Relaxed structures: R3m NiS(11-20) on P63mc MgTe(11-20)

7 cells of NiS(11-20) on 2 of MgTe(11-20), with [1-105] along [0001]; the film is strained by −0.2% and −1.4% in the plane and +0.8% along its normal. The learned potential PET-MAD placed the film on the substrate, for up to three pairs of terminations. DFT then relaxed up to 6 Å on each side of the interface, with the rest of the substrate held and the rest of the film rigid, and the same atoms of each slab alone.

The interface (32 Mg, 63 Ni, 63 S and 32 Te atoms), relaxed in r2SCAN+rVV10:
190
Lattice="7.4361 0 0 0 15.7768 0 0 0 44.8" pbc="T T F"
Te 4.574 1.471 6.92
Te 0.86 6.428 6.924
Te 4.574 9.36 6.92
Te 0.86 14.316 6.924
Mg 7.114 0.871 7.641
Mg 3.399 7.025 7.644
Mg 7.114 8.76 7.641
Mg 3.399 14.914 7.644
Mg 3.771 2.609 9.306
Mg 0.056 5.284 9.304
Mg 3.771 10.497 9.306
Mg 0.056 13.173 9.304
Te 0.951 2.617 9.377
Te 4.671 5.275 9.374
Te 0.951 10.505 9.377
Te 4.671 13.163 9.374
Mg 0.02 1.315 11.653
Te 4.665 1.315 11.653
Te 0.947 6.574 11.653
Mg 3.738 6.574 11.653
Mg 0.02 9.203 11.653
Te 4.665 9.203 11.653
Te 0.947 14.462 11.653
Mg 3.738 14.462 11.653
Te 0.947 2.63 13.931
Mg 3.738 2.63 13.931
Mg 0.02 5.259 13.931
Te 4.665 5.259 13.931
Te 0.947 10.518 13.931
Mg 3.738 10.518 13.931
Mg 0.02 13.147 13.931
Te 4.665 13.147 13.931
Mg 0.02 1.315 16.208
Te 4.665 1.315 16.208
Te 0.947 6.574 16.208
Mg 3.738 6.574 16.208
Mg 0.02 9.203 16.208
Te 4.665 9.203 16.208
Te 0.947 14.462 16.208
Mg 3.738 14.462 16.208
Mg 3.737 2.697 18.448
Te 0.944 2.64 18.479
Te 4.649 5.323 18.508
Mg 7.431 5.255 18.457
Te 0.948 10.503 18.489
Mg 3.749 10.548 18.5
Mg 7.425 13.123 18.451
Te 4.631 13.194 18.535
Mg 7.404 1.344 20.73
Te 4.642 1.388 20.723
Te 0.941 6.503 20.736
Mg 3.707 6.747 20.739
Mg 0.013 9.098 20.731
Te 0.869 14.51 20.704
Te 4.699 9.351 20.834
Mg 3.647 14.563 20.785
Mg 7.304 12.941 22.731
Te 1.194 10.478 22.818
Te 4.666 5.431 22.949
Mg 3.853 2.776 22.996
Mg 0.056 5.189 23.032
Te 1.083 2.434 23.099
Te 4.55 13.439 23.164
Mg 3.945 10.54 23.299
S 4.88 1.627 24.912
S 1.522 6.174 24.94
S 3.818 8.467 24.941
S 5.83 10.643 25.024
S 0.6 13.027 25.055
S 2.58 15.348 25.075
S 6.805 4.058 25.236
Ni 3.873 6.247 25.298
Ni 0.684 10.804 25.346
Ni 7.147 1.874 25.365
Ni 2.904 13.164 25.384
Ni 4.839 15.2 25.369
Ni 1.631 3.96 25.464
Ni 5.977 8.519 25.519
S 6.865 15.684 26.427
S 3.619 4.387 26.494
S 0.5 8.927 26.51
S 2.625 11.208 26.47
Ni 3.36 0.943 26.642
S 5.76 6.668 26.619
Ni 2.307 7.689 26.575
Ni 6.522 12.183 26.638
S 1.522 2.154 26.717
Ni 5.417 3.139 26.659
Ni 0.164 5.47 26.708
Ni 4.391 9.948 26.67
S 4.721 13.427 26.705
Ni 1.244 14.471 26.651
Ni 3.825 6.212 27.823
Ni 0.652 10.73 27.847
Ni 7.01 1.675 27.859
Ni 1.738 4.002 27.934
Ni 2.777 12.965 27.883
Ni 4.934 15.27 27.881
Ni 5.945 8.479 27.966
S 4.821 1.743 28.239
S 1.646 6.303 28.213
S 3.743 8.52 28.212
S 5.891 10.754 28.24
S 0.575 13.018 28.22
S 2.711 15.275 28.24
S 6.952 4.009 28.268
S 0.04 0.618 29.782
S 2.165 2.889 29.808
S 4.285 5.135 29.775
S 6.413 7.384 29.808
S 1.099 9.648 29.782
S 3.227 11.89 29.786
S 5.353 14.159 29.796
Ni 2.238 0.577 30.142
Ni 4.362 2.831 30.142
Ni 6.487 5.085 30.142
Ni 1.175 7.338 30.142
Ni 3.3 9.592 30.142
Ni 5.425 11.846 30.142
Ni 0.113 14.1 30.142
S 4.138 0.983 31.395
Ni 0.696 2.06 31.397
S 6.263 3.237 31.395
Ni 2.821 4.314 31.397
S 0.952 5.491 31.395
Ni 4.945 6.567 31.397
S 3.076 7.745 31.395
Ni 7.07 8.821 31.397
S 5.201 9.998 31.395
Ni 1.759 11.075 31.397
S 7.325 12.252 31.395
Ni 3.883 13.329 31.397
S 2.014 14.506 31.395
Ni 6.008 15.583 31.397
Ni 2.24 0.576 32.651
Ni 4.365 2.83 32.651
Ni 6.49 5.084 32.651
Ni 1.178 7.338 32.651
Ni 3.303 9.591 32.651
Ni 5.427 11.845 32.651
Ni 0.116 14.099 32.651
S 0.047 0.629 33.003
S 2.171 2.883 33.003
S 4.296 5.137 33.003
S 6.421 7.391 33.003
S 1.109 9.645 33.003
S 3.234 11.898 33.003
S 5.358 14.152 33.003
S 4.811 1.759 34.585
S 6.936 4.013 34.585
S 1.624 6.267 34.585
S 3.749 8.521 34.585
S 5.873 10.774 34.585
S 0.562 13.028 34.585
S 2.687 15.282 34.585
Ni 7.001 1.721 34.855
Ni 1.689 3.975 34.855
Ni 3.814 6.229 34.855
Ni 5.938 8.483 34.855
Ni 0.627 10.737 34.855
Ni 2.751 12.99 34.855
Ni 4.876 15.244 34.855
Ni 3.373 0.918 36.173
Ni 5.497 3.172 36.173
Ni 0.186 5.425 36.173
Ni 2.31 7.679 36.173
Ni 4.435 9.933 36.173
Ni 6.56 12.187 36.173
Ni 1.248 14.441 36.173
S 1.609 2.189 36.265
S 3.733 4.443 36.265
S 5.858 6.697 36.265
S 0.546 8.951 36.265
S 2.671 11.205 36.265
S 4.796 13.458 36.265
S 6.92 15.712 36.265
Ni 7.136 1.829 37.309
Ni 1.824 4.083 37.309
Ni 3.949 6.337 37.309
Ni 6.074 8.59 37.309
Ni 0.762 10.844 37.309
Ni 2.886 13.098 37.309
Ni 5.011 15.352 37.309
S 4.957 1.704 37.876
S 7.082 3.958 37.876
S 1.77 6.212 37.876
S 3.895 8.466 37.876
S 6.019 10.72 37.876
S 0.708 12.973 37.876
S 2.832 15.227 37.876

The strained slab of R3m NiS(11-20) alone (63 Ni and 63 S atoms), relaxed in r2SCAN+rVV10:
126
Lattice="7.4361 0 0 0 15.7768 0 0 0 26.88" pbc="T T F"
S 4.888 1.781 6.987
S 7.013 4.035 6.987
S 1.701 6.289 6.987
S 3.826 8.543 6.987
S 5.951 10.797 6.987
S 0.639 13.05 6.987
S 2.764 15.304 6.987
Ni 7.08 1.889 7.503
Ni 1.768 4.143 7.503
Ni 3.893 6.397 7.503
Ni 6.017 8.651 7.503
Ni 0.706 10.905 7.503
Ni 2.83 13.159 7.503
Ni 4.955 15.412 7.503
S 1.571 2.249 8.556
S 3.695 4.502 8.556
S 5.82 6.756 8.556
S 0.509 9.01 8.556
S 2.633 11.264 8.556
S 4.758 13.518 8.556
S 6.882 15.771 8.556
Ni 3.362 0.992 8.693
Ni 5.487 3.246 8.693
Ni 0.175 5.5 8.693
Ni 2.3 7.754 8.693
Ni 4.425 10.008 8.693
Ni 6.549 12.261 8.693
Ni 1.238 14.515 8.693
Ni 7.001 1.79 9.971
Ni 1.689 4.043 9.971
Ni 3.814 6.297 9.971
Ni 5.938 8.551 9.971
Ni 0.627 10.805 9.971
Ni 2.752 13.059 9.971
Ni 4.876 15.312 9.971
S 4.803 1.815 10.259
S 6.928 4.069 10.259
S 1.616 6.322 10.259
S 3.741 8.576 10.259
S 5.866 10.83 10.259
S 0.554 13.084 10.259
S 2.679 15.338 10.259
S 0.019 0.668 11.838
S 2.144 2.922 11.838
S 4.269 5.176 11.838
S 6.393 7.429 11.838
S 1.082 9.683 11.838
S 3.206 11.937 11.838
S 5.331 14.191 11.838
Ni 2.218 0.617 12.187
Ni 4.343 2.871 12.187
Ni 6.467 5.125 12.187
Ni 1.156 7.379 12.187
Ni 3.28 9.633 12.187
Ni 5.405 11.886 12.187
Ni 0.093 14.14 12.187
S 4.119 1.024 13.439
Ni 0.677 2.1 13.441
S 6.244 3.277 13.439
Ni 2.801 4.354 13.441
S 0.932 5.531 13.439
Ni 4.926 6.608 13.441
S 3.057 7.785 13.439
Ni 7.051 8.862 13.441
S 5.181 10.039 13.439
Ni 1.739 11.115 13.441
S 7.306 12.293 13.439
Ni 3.864 13.369 13.441
S 1.994 14.547 13.439
Ni 5.988 15.623 13.441
Ni 2.221 0.616 14.696
Ni 4.346 2.87 14.696
Ni 6.47 5.124 14.696
Ni 1.159 7.378 14.696
Ni 3.283 9.632 14.696
Ni 5.408 11.886 14.696
Ni 0.096 14.139 14.696
S 0.027 0.67 15.048
S 2.152 2.923 15.048
S 4.277 5.177 15.048
S 6.401 7.431 15.048
S 1.09 9.685 15.048
S 3.214 11.939 15.048
S 5.339 14.193 15.048
S 4.792 1.8 16.63
S 6.916 4.053 16.63
S 1.605 6.307 16.63
S 3.729 8.561 16.63
S 5.854 10.815 16.63
S 0.542 13.069 16.63
S 2.667 15.323 16.63
Ni 6.981 1.762 16.899
Ni 1.67 4.016 16.899
Ni 3.794 6.269 16.899
Ni 5.919 8.523 16.899
Ni 0.607 10.777 16.899
Ni 2.732 13.031 16.899
Ni 4.857 15.285 16.899
Ni 3.353 0.958 18.217
Ni 5.478 3.212 18.217
Ni 0.166 5.466 18.217
Ni 2.291 7.72 18.217
Ni 4.415 9.973 18.217
Ni 6.54 12.227 18.217
Ni 1.228 14.481 18.217
S 1.589 2.23 18.31
S 3.714 4.484 18.31
S 5.838 6.737 18.31
S 0.527 8.991 18.31
S 2.652 11.245 18.31
S 4.776 13.499 18.31
S 6.901 15.753 18.31
Ni 7.116 1.869 19.354
Ni 1.805 4.123 19.354
Ni 3.929 6.377 19.354
Ni 6.054 8.631 19.354
Ni 0.742 10.884 19.354
Ni 2.867 13.138 19.354
Ni 4.992 15.392 19.354
S 4.938 1.745 19.92
S 7.062 3.998 19.92
S 1.751 6.252 19.92
S 3.875 8.506 19.92
S 6 10.76 19.92
S 0.688 13.014 19.92
S 2.813 15.268 19.92

The interface (32 Mg, 63 Ni, 63 S and 32 Te atoms), relaxed in r2SCAN+rVV10:
190
Lattice="7.4361 0 0 0 15.7768 0 0 0 44.8" pbc="T T F"
Te 4.574 1.471 6.812
Te 0.86 6.428 6.815
Te 4.574 9.36 6.812
Te 0.86 14.316 6.815
Mg 7.114 0.871 7.533
Mg 3.399 7.025 7.535
Mg 7.114 8.76 7.533
Mg 3.399 14.914 7.535
Mg 3.771 2.609 9.197
Mg 0.056 5.284 9.195
Mg 3.771 10.497 9.197
Mg 0.056 13.173 9.195
Te 0.951 2.617 9.269
Te 4.671 5.275 9.266
Te 0.951 10.505 9.269
Te 4.671 13.163 9.266
Mg 0.02 1.315 11.545
Te 4.665 1.315 11.545
Te 0.947 6.574 11.545
Mg 3.738 6.574 11.545
Mg 0.02 9.203 11.545
Te 4.665 9.203 11.545
Te 0.947 14.462 11.545
Mg 3.738 14.462 11.545
Te 0.947 2.63 13.822
Mg 3.738 2.63 13.822
Mg 0.02 5.259 13.822
Te 4.665 5.259 13.822
Te 0.947 10.518 13.822
Mg 3.738 10.518 13.822
Mg 0.02 13.147 13.822
Te 4.665 13.147 13.822
Mg 0.02 1.315 16.099
Te 4.665 1.315 16.099
Te 0.947 6.574 16.099
Mg 3.738 6.574 16.099
Mg 0.02 9.203 16.099
Te 4.665 9.203 16.099
Te 0.947 14.462 16.099
Mg 3.738 14.462 16.099
Te 0.961 2.644 18.331
Mg 7.429 13.09 18.333
Mg 3.75 2.693 18.351
Mg 0.033 5.258 18.375
Te 4.682 5.316 18.382
Te 0.96 10.474 18.363
Mg 3.759 10.51 18.417
Te 4.634 13.16 18.404
Mg 7.393 1.291 20.53
Te 4.628 1.391 20.637
Mg 3.766 6.681 20.646
Mg 0.021 9.037 20.573
Te 0.856 14.462 20.585
Mg 3.631 14.582 20.6
Te 0.994 6.459 20.688
Te 4.711 9.305 20.765
Te 1.208 10.552 22.541
Te 1.06 2.364 22.82
Te 4.787 5.319 22.826
Mg 7.358 13.039 22.755
Mg 3.847 2.692 22.985
Mg 0.184 5.133 23.036
Te 4.528 13.395 22.962
Mg 3.911 10.408 23.264
Ni 3.556 6.293 24.81
Ni 4.551 15.235 24.817
Ni 6.957 1.826 24.853
S 1.459 6.542 24.869
S 3.95 8.475 24.948
Ni 0.414 10.808 24.915
S 2.474 15.416 24.864
S 4.847 1.616 24.988
S 5.749 10.91 24.994
Ni 2.776 13.321 25.012
S 0.669 13.003 25.083
S 7.089 3.974 25.193
Ni 1.712 4.535 25.587
Ni 5.989 8.887 25.561
S 7.319 0.407 26.515
S 3.959 4.897 26.489
S 0.8 9.399 26.523
S 3.071 11.643 26.52
S 2.037 2.636 26.636
S 6.24 7.042 26.642
S 5.135 13.985 26.585
Ni 2.074 0.371 26.93
Ni 3.158 9.401 26.877
Ni 4.235 2.632 26.952
Ni 6.298 4.858 26.996
Ni 1.009 7.162 26.996
Ni 5.255 11.721 26.985
Ni 7.367 13.947 26.951
Ni 1.559 10.856 28.144
S 4 0.793 28.179
Ni 0.534 1.842 28.208
S 6.105 3.038 28.215
Ni 2.657 4.088 28.247
Ni 4.738 6.342 28.208
S 2.931 7.582 28.152
Ni 6.864 8.597 28.236
S 5.041 9.828 28.215
S 7.164 12.079 28.199
Ni 3.681 13.13 28.201
S 1.845 14.327 28.191
Ni 5.843 15.386 28.194
S 0.828 5.313 28.26
Ni 2.082 0.378 29.449
Ni 3.131 9.41 29.422
Ni 4.212 2.622 29.468
Ni 6.317 4.894 29.469
Ni 1.031 7.163 29.476
Ni 5.264 11.668 29.467
Ni 7.386 13.915 29.458
S 7.312 0.428 29.794
S 2.016 2.659 29.828
S 4.128 4.934 29.802
S 6.26 7.178 29.827
S 0.942 9.455 29.784
S 3.068 11.697 29.792
S 5.186 13.965 29.802
S 4.671 1.561 31.365
S 6.796 3.814 31.365
S 1.484 6.068 31.365
S 3.609 8.322 31.365
S 5.734 10.576 31.365
S 0.422 12.83 31.365
S 2.547 15.084 31.365
Ni 6.866 1.508 31.716
Ni 1.555 3.762 31.716
Ni 3.679 6.016 31.716
Ni 5.804 8.27 31.716
Ni 0.492 10.524 31.716
Ni 2.617 12.777 31.716
Ni 4.741 15.031 31.716
Ni 3.2 0.737 32.971
S 1.331 1.914 32.969
Ni 5.325 2.991 32.971
S 3.455 4.168 32.969
Ni 0.013 5.245 32.971
S 5.58 6.422 32.969
Ni 2.138 7.499 32.971
S 0.269 8.676 32.969
Ni 4.262 9.753 32.971
S 2.393 10.93 32.969
Ni 6.387 12.006 32.971
S 4.518 13.184 32.969
Ni 1.076 14.26 32.971
S 6.642 15.437 32.969
Ni 6.881 1.528 34.209
Ni 1.569 3.782 34.209
Ni 3.694 6.035 34.209
Ni 5.819 8.289 34.209
Ni 0.507 10.543 34.209
Ni 2.632 12.797 34.209
Ni 4.756 15.051 34.209
S 4.606 1.519 34.553
S 6.731 3.773 34.553
S 1.419 6.027 34.553
S 3.544 8.281 34.553
S 5.669 10.535 34.553
S 0.357 12.789 34.553
S 2.482 15.043 34.553
S 0.088 0.878 36.236
S 2.212 3.132 36.236
S 4.337 5.386 36.236
S 6.462 7.64 36.236
S 1.15 9.893 36.236
S 3.275 12.147 36.236
S 5.399 14.401 36.236
Ni 3.938 1.971 36.577
Ni 6.063 4.224 36.577
Ni 0.751 6.478 36.577
Ni 2.876 8.732 36.577
Ni 5 10.986 36.577
Ni 7.125 13.24 36.577
Ni 1.813 15.494 36.577
Ni 5.665 0.48 37.233
Ni 0.354 2.734 37.233
Ni 2.478 4.988 37.233
Ni 4.603 7.241 37.233
Ni 6.728 9.495 37.233
Ni 1.416 11.749 37.233
Ni 3.541 14.003 37.233
S 3.524 0.327 37.99
S 5.648 2.581 37.99
S 0.337 4.835 37.99
S 2.461 7.088 37.99
S 4.586 9.342 37.99
S 6.71 11.596 37.99
S 1.399 13.85 37.99

The strained slab of R3m NiS(11-20) alone (63 Ni and 63 S atoms), relaxed in r2SCAN+rVV10:
126
Lattice="7.4361 0 0 0 15.7768 0 0 0 26.88" pbc="T T F"
S 5.064 2.152 6.904
S 7.188 4.406 6.904
S 1.877 6.66 6.904
S 4.001 8.914 6.904
S 6.126 11.168 6.904
S 0.814 13.421 6.904
S 2.939 15.675 6.904
Ni 4.881 0.232 7.804
Ni 7.005 2.486 7.804
Ni 1.694 4.74 7.804
Ni 3.818 6.994 7.804
Ni 5.943 9.247 7.804
Ni 0.631 11.501 7.804
Ni 2.756 13.755 7.804
S 7.13 0.368 8.544
S 1.818 2.622 8.544
S 3.943 4.875 8.544
S 6.067 7.129 8.544
S 0.756 9.383 8.544
S 2.88 11.637 8.544
S 5.005 13.891 8.544
Ni 2.167 0.432 8.931
Ni 4.292 2.686 8.931
Ni 6.417 4.939 8.931
Ni 1.105 7.193 8.931
Ni 3.23 9.447 8.931
Ni 5.354 11.701 8.931
Ni 0.043 13.955 8.931
S 4.036 0.846 10.145
S 6.161 3.1 10.145
S 0.85 5.354 10.145
S 2.974 7.607 10.145
S 5.099 9.861 10.145
S 7.223 12.115 10.145
S 1.912 14.369 10.145
Ni 0.503 1.829 10.229
Ni 2.627 4.083 10.229
Ni 4.752 6.337 10.229
Ni 6.876 8.59 10.229
Ni 1.565 10.844 10.229
Ni 3.689 13.098 10.229
Ni 5.814 15.352 10.229
Ni 2.087 0.384 11.427
Ni 4.211 2.638 11.427
Ni 6.336 4.892 11.427
Ni 1.025 7.146 11.427
Ni 3.149 9.399 11.427
Ni 5.274 11.653 11.427
Ni 7.398 13.907 11.427
S 7.307 0.427 11.785
S 1.996 2.681 11.785
S 4.12 4.935 11.785
S 6.245 7.189 11.784
S 0.934 9.443 11.785
S 3.058 11.696 11.784
S 5.183 13.95 11.785
S 4.656 1.572 13.336
S 6.781 3.825 13.336
S 1.469 6.079 13.336
S 3.594 8.333 13.336
S 5.719 10.587 13.336
S 0.407 12.841 13.336
S 2.532 15.094 13.336
Ni 6.851 1.519 13.687
Ni 1.539 3.773 13.687
Ni 3.664 6.027 13.687
Ni 5.789 8.281 13.687
Ni 0.477 10.534 13.687
Ni 2.602 12.788 13.687
Ni 4.726 15.042 13.687
Ni 3.185 0.748 14.942
S 1.316 1.925 14.94
Ni 5.31 3.002 14.942
S 3.44 4.179 14.94
Ni 7.434 5.256 14.942
S 5.565 6.433 14.94
Ni 2.123 7.51 14.942
S 0.253 8.687 14.94
Ni 4.247 9.764 14.942
S 2.378 10.941 14.94
Ni 6.372 12.017 14.942
S 4.503 13.195 14.94
Ni 1.06 14.271 14.942
S 6.627 15.448 14.94
Ni 6.866 1.539 16.18
Ni 1.554 3.792 16.18
Ni 3.679 6.046 16.18
Ni 5.804 8.3 16.18
Ni 0.492 10.554 16.18
Ni 2.617 12.808 16.18
Ni 4.741 15.062 16.18
S 4.591 1.53 16.524
S 6.716 3.784 16.524
S 1.404 6.038 16.524
S 3.529 8.292 16.524
S 5.654 10.546 16.524
S 0.342 12.799 16.524
S 2.467 15.053 16.524
S 0.073 0.889 18.207
S 2.197 3.143 18.207
S 4.322 5.397 18.207
S 6.446 7.651 18.207
S 1.135 9.904 18.207
S 3.26 12.158 18.207
S 5.384 14.412 18.207
Ni 3.923 1.982 18.548
Ni 6.048 4.235 18.548
Ni 0.736 6.489 18.548
Ni 2.861 8.743 18.548
Ni 4.985 10.997 18.548
Ni 7.11 13.251 18.548
Ni 1.798 15.505 18.548
Ni 5.65 0.491 19.204
Ni 0.339 2.745 19.204
Ni 2.463 4.998 19.204
Ni 4.588 7.252 19.204
Ni 6.713 9.506 19.204
Ni 1.401 11.76 19.204
Ni 3.526 14.014 19.204
S 3.508 0.338 19.961
S 5.633 2.592 19.961
S 0.322 4.846 19.961
S 2.446 7.099 19.961
S 4.571 9.353 19.961
S 6.695 11.607 19.961
S 1.384 13.861 19.961

The interface (32 Mg, 63 Ni, 63 S and 32 Te atoms), relaxed in r2SCAN+rVV10:
190
Lattice="7.4361 0 0 0 15.7768 0 0 0 44.8" pbc="T T F"
Te 4.574 1.471 6.941
Te 0.86 6.428 6.944
Te 4.574 9.36 6.941
Te 0.86 14.316 6.944
Mg 7.114 0.871 7.662
Mg 3.399 7.025 7.664
Mg 7.114 8.76 7.662
Mg 3.399 14.914 7.664
Mg 3.771 2.609 9.327
Mg 0.056 5.284 9.324
Mg 3.771 10.497 9.327
Mg 0.056 13.173 9.324
Te 0.951 2.617 9.398
Te 4.671 5.275 9.395
Te 0.951 10.505 9.398
Te 4.671 13.163 9.395
Mg 0.02 1.315 11.674
Te 4.665 1.315 11.674
Te 0.947 6.574 11.674
Mg 3.738 6.574 11.674
Mg 0.02 9.203 11.674
Te 4.665 9.203 11.674
Te 0.947 14.462 11.674
Mg 3.738 14.462 11.674
Te 0.947 2.63 13.951
Mg 3.738 2.63 13.951
Mg 0.02 5.259 13.951
Te 4.665 5.259 13.951
Te 0.947 10.518 13.951
Mg 3.738 10.518 13.951
Mg 0.02 13.147 13.951
Te 4.665 13.147 13.951
Mg 0.02 1.315 16.228
Te 4.665 1.315 16.228
Te 0.947 6.574 16.228
Mg 3.738 6.574 16.228
Mg 0.02 9.203 16.228
Te 4.665 9.203 16.228
Te 0.947 14.462 16.228
Mg 3.738 14.462 16.228
Te 0.973 2.628 18.479
Mg 3.762 2.669 18.491
Mg 0.013 5.246 18.496
Te 4.654 5.303 18.535
Te 0.957 10.515 18.507
Mg 3.755 10.557 18.513
Mg 0.01 13.139 18.482
Te 4.661 13.186 18.503
Mg 0.069 1.265 20.736
Mg 3.641 6.731 20.716
Mg 0.018 9.118 20.723
Mg 3.701 14.582 20.733
Te 4.75 1.389 20.759
Te 0.888 6.518 20.797
Te 4.69 9.287 20.813
Te 0.932 14.423 20.768
Te 1.292 2.687 22.776
Mg 7.321 12.884 22.812
Te 4.568 13.091 22.852
Mg 4.033 2.85 23.023
Te 1.112 10.336 23.026
Mg 0.042 5.177 23.145
Te 4.685 5.609 23.056
Mg 3.96 10.298 23.335
S 4.646 1.52 24.996
S 1.449 6.034 25.003
S 3.619 8.334 25.07
S 2.46 15.098 25.056
Ni 0.088 9.396 25.186
S 5.717 10.541 25.154
S 0.451 12.903 25.188
Ni 4.163 13.825 25.248
Ni 0.991 2.441 25.295
S 6.714 3.684 25.256
Ni 3.387 5.028 25.261
Ni 5.317 7.002 25.271
Ni 2.269 11.699 25.331
Ni 6.578 0.638 25.481
Ni 2.847 1.099 26.242
Ni 1.691 7.867 26.182
Ni 5.981 12.443 26.247
Ni 4.809 3.298 26.323
Ni 7.068 5.588 26.313
Ni 3.842 10.118 26.323
Ni 0.639 14.691 26.361
S 2.614 3.488 26.522
S 6.91 7.88 26.552
S 1.668 10.09 26.649
S 5.823 14.716 26.551
S 3.831 12.341 26.745
S 4.927 5.524 26.78
S 0.752 1.059 26.865
S 5.343 2.205 28.247
S 2.156 6.735 28.212
S 4.288 8.98 28.25
S 6.414 11.24 28.24
S 0.038 4.481 28.276
S 1.095 13.505 28.262
S 3.247 15.729 28.257
Ni 2.235 4.434 28.578
Ni 4.36 6.679 28.617
Ni 6.487 8.932 28.578
Ni 1.178 11.179 28.595
Ni 3.303 13.439 28.624
Ni 5.432 15.688 28.592
Ni 0.122 2.191 28.654
S 2.032 2.592 29.837
S 6.266 7.091 29.836
S 0.95 9.333 29.833
S 5.21 13.845 29.839
S 7.32 0.315 29.871
Ni 3.882 1.389 29.864
Ni 5.992 3.646 29.864
S 4.13 4.827 29.851
Ni 0.7 5.909 29.863
Ni 2.813 8.149 29.852
Ni 4.949 10.406 29.86
S 3.073 11.583 29.855
Ni 7.07 12.656 29.86
Ni 1.764 14.92 29.873
Ni 0.109 2.166 31.107
Ni 2.234 4.42 31.107
Ni 4.358 6.674 31.107
Ni 6.483 8.928 31.107
Ni 1.171 11.181 31.107
Ni 3.296 13.435 31.107
Ni 5.421 15.689 31.107
S 5.351 2.219 31.459
S 0.04 4.473 31.459
S 2.165 6.727 31.459
S 4.289 8.981 31.459
S 6.414 11.235 31.459
S 1.102 13.489 31.459
S 3.227 15.742 31.459
S 0.567 1.093 33.019
S 2.692 3.346 33.019
S 4.816 5.6 33.019
S 6.941 7.854 33.019
S 1.63 10.108 33.019
S 3.754 12.362 33.019
S 5.879 14.615 33.019
Ni 2.776 1.073 33.372
Ni 4.901 3.327 33.372
Ni 7.025 5.581 33.372
Ni 1.714 7.835 33.372
Ni 3.838 10.089 33.372
Ni 5.963 12.342 33.372
Ni 0.651 14.596 33.372
Ni 6.495 0.222 34.621
S 4.707 1.502 34.59
Ni 1.184 2.476 34.621
S 6.831 3.756 34.59
Ni 3.308 4.73 34.621
S 1.52 6.01 34.59
Ni 5.433 6.984 34.621
S 3.644 8.264 34.59
Ni 0.121 9.237 34.621
S 5.769 10.518 34.59
Ni 2.246 11.491 34.621
S 0.457 12.772 34.59
Ni 4.371 13.745 34.621
S 2.582 15.025 34.59
Ni 2.876 1.059 35.894
Ni 5.001 3.313 35.894
Ni 7.125 5.567 35.894
Ni 1.814 7.82 35.894
Ni 3.938 10.074 35.894
Ni 6.063 12.328 35.894
Ni 0.752 14.582 35.894
S 0.438 0.985 36.285
S 2.562 3.239 36.285
S 4.687 5.493 36.285
S 6.812 7.746 36.285
S 1.5 10 36.285
S 3.625 12.254 36.285
S 5.749 14.508 36.285
Ni 5.791 0.741 37.217
Ni 0.479 2.995 37.217
Ni 2.604 5.249 37.217
Ni 4.729 7.503 37.217
Ni 6.853 9.757 37.217
Ni 1.542 12.011 37.217
Ni 3.666 14.264 37.217
S 3.752 0.5 37.869
S 5.877 2.754 37.869
S 0.565 5.008 37.869
S 2.69 7.262 37.869
S 4.814 9.515 37.869
S 6.939 11.769 37.869
S 1.627 14.023 37.869
